Relaxed crystal structures

Ti2Nb2CN3 (R-3m), relaxed in r2SCAN:
{"group": "R-3m", "cell": {"a": 3.076, "c": 30.136}, "sites": [["C", "3a", 0, 0, 0], ["N", "3b", 0, 0, 0.5], ["Ti", "6c", 0, 0, 0.1279], ["N", "6c", 0, 0, 0.2462], ["Nb", "6c", 0, 0, 0.3745]]}

TiNbCN (R3m), relaxed in r2SCAN:
{"group": "R3m", "cell": {"a": 3.081, "c": 15.224}, "sites": [["Ti", "3a", 0, 0, 0], ["Nb", "3a", 0, 0, 0.4941], ["C", "3a", 0, 0, 0.7435], ["N", "3a", 0, 0, 0.2493]]}

TiNbCN (R3m), relaxed in r2SCAN:
{"group": "R3m", "cell": {"a": 3.087, "c": 30.285}, "sites": [["C", "3a", 0, 0, 0], ["Ti", "3a", 0, 0, 0.1252], ["C", "3a", 0, 0, 0.246], ["Nb", "3a", 0, 0, 0.3755], ["N", "3a", 0, 0, 0.4981], ["Nb", "3a", 0, 0, 0.623], ["N", "3a", 0, 0, 0.7536], ["Ti", "3a", 0, 0, 0.8733]]}

Ti2Mo2CN3 (P63/mmc), relaxed in r2SCAN:
{"group": "P6_3/mmc", "cell": {"a": 2.941, "c": 20.931}, "sites": [["Ti", "4f", "1/3", "2/3", 0.5556], ["Mo", "4e", 0, 0, 0.1835], ["N", "2a", 0, 0, 0], ["C", "2c", "1/3", "2/3", 0.25], ["N", "4f", "1/3", "2/3", 0.1207]]}

Ti6Nb2CN7 (R-3m), relaxed in r2SCAN:
{"group": "R-3m", "cell": {"a": 3.033, "c": 59.547}, "sites": [["C", "3a", 0, 0, 0], ["N", "3b", 0, 0, 0.5], ["Ti", "6c", 0, 0, 0.0652], ["N", "6c", 0, 0, 0.126], ["Ti", "6c", 0, 0, 0.1869], ["N", "6c", 0, 0, 0.2481], ["Nb", "6c", 0, 0, 0.3119], ["N", "6c", 0, 0, 0.3782], ["Ti", "6c", 0, 0, 0.4389]]}

Ti6Ta2CN7 (R-3m), relaxed in r2SCAN:
{"group": "R-3m", "cell": {"a": 3.033, "c": 59.433}, "sites": [["C", "3a", 0, 0, 0], ["N", "3b", 0, 0, 0.5], ["Ti", "6c", 0, 0, 0.0653], ["N", "6c", 0, 0, 0.1259], ["Ti", "6c", 0, 0, 0.1869], ["N", "6c", 0, 0, 0.2482], ["Ta", "6c", 0, 0, 0.3121], ["N", "6c", 0, 0, 0.3774], ["Ti", "6c", 0, 0, 0.4386]]}

Ti6Nb2CN7 (Imm2), relaxed in r2SCAN:
{"group": "Imm2", "cell": {"a": 8.577, "b": 6.069, "c": 6.084}, "sites": [["C", "2a", 0, 0, 0], ["N", "2a", 0, 0, 0.5182], ["N", "2b", 0, 0.5, 0.5149], ["N", "2b", 0, 0.5, 1.0019], ["N", "8e", 0.2537, 0.25, 0.2591], ["Nb", "4d", 0, 0.2427, 0.2546], ["Ti", "4d", 0, 0.2453, 0.7649], ["Ti", "4c", 0.2464, 0, 0.0101], ["Ti", "4c", 0.2494, 0, 0.5089]]}

Ti6NbCN6 (R3m), relaxed in r2SCAN:
{"group": "R3m", "cell": {"a": 3.019, "c": 51.895}, "sites": [["C", "3a", 0, 0, 0], ["Ti", "3a", 0, 0, 0.0752], ["N", "3a", 0, 0, 0.1454], ["Ti", "3a", 0, 0, 0.2157], ["N", "3a", 0, 0, 0.2855], ["Nb", "3a", 0, 0, 0.3585], ["N", "3a", 0, 0, 0.4317], ["Ti", "3a", 0, 0, 0.502], ["N", "3a", 0, 0, 0.5723], ["Ti", "3a", 0, 0, 0.6438], ["N", "3a", 0, 0, 0.7187], ["Ti", "3a", 0, 0, 0.7885], ["N", "3a", 0, 0, 0.8587], ["Ti", "3a", 0, 0, 0.9288]]}

Ti6NbVCN7 (R3m), relaxed in r2SCAN:
{"group": "R3m", "cell": {"a": 3.008, "c": 58.926}, "sites": [["C", "3a", 0, 0, 0], ["Ti", "3a", 0, 0, 0.0665], ["N", "3a", 0, 0, 0.1282], ["Ti", "3a", 0, 0, 0.1901], ["N", "3a", 0, 0, 0.2522], ["V", "3a", 0, 0, 0.3147], ["N", "3a", 0, 0, 0.3789], ["Ti", "3a", 0, 0, 0.4406], ["N", "3a", 0, 0, 0.5028], ["Ti", "3a", 0, 0, 0.5649], ["N", "3a", 0, 0, 0.6262], ["Nb", "3a", 0, 0, 0.6887], ["N", "3a", 0, 0, 0.7535], ["Ti", "3a", 0, 0, 0.8156], ["N", "3a", 0, 0, 0.8774], ["Ti", "3a", 0, 0, 0.9394]]}

Ti6NbCN6 (P63/mmc), relaxed in r2SCAN:
{"group": "P6_3/mmc", "cell": {"a": 2.999, "c": 35.014}, "sites": [["C", "2a", 0, 0, 0], ["Ti", "4f", "1/3", "2/3", 0.035], ["N", "4f", "1/3", "2/3", 0.5714], ["Ti", "4e", 0, 0, 0.1064], ["N", "4f", "1/3", "2/3", 0.1412], ["Ti", "4f", "1/3", "2/3", 0.6745], ["N", "4e", 0, 0, 0.2112], ["Nb", "2c", "1/3", "2/3", 0.25]]}

Ti6NbCN6 (R3m), relaxed in r2SCAN:
{"group": "R3m", "cell": {"a": 3.021, "c": 103.613}, "sites": [["C", "3a", 0, 0, 0], ["Nb", "3a", 0, 0, 0.0385], ["N", "3a", 0, 0, 0.0751], ["Ti", "3a", 0, 0, 0.1102], ["N", "3a", 0, 0, 0.1454], ["Ti", "3a", 0, 0, 0.1806], ["N", "3a", 0, 0, 0.2158], ["Ti", "3a", 0, 0, 0.2509], ["N", "3a", 0, 0, 0.2861], ["Ti", "3a", 0, 0, 0.3217], ["C", "3a", 0, 0, 0.3593], ["Ti", "3a", 0, 0, 0.3967], ["N", "3a", 0, 0, 0.4319], ["Ti", "3a", 0, 0, 0.4671], ["N", "3a", 0, 0, 0.5022], ["Ti", "3a", 0, 0, 0.5374], ["N", "3a", 0, 0, 0.5725], ["Ti", "3a", 0, 0, 0.6077], ["N", "3a", 0, 0, 0.6427], ["Nb", "3a", 0, 0, 0.6797], ["N", "3a", 0, 0, 0.7186], ["Ti", "3a", 0, 0, 0.7535], ["N", "3a", 0, 0, 0.7887], ["Ti", "3a", 0, 0, 0.8238], ["N", "3a", 0, 0, 0.859], ["Ti", "3a", 0, 0, 0.8942], ["N", "3a", 0, 0, 0.9293], ["Ti", "3a", 0, 0, 0.9644]]}
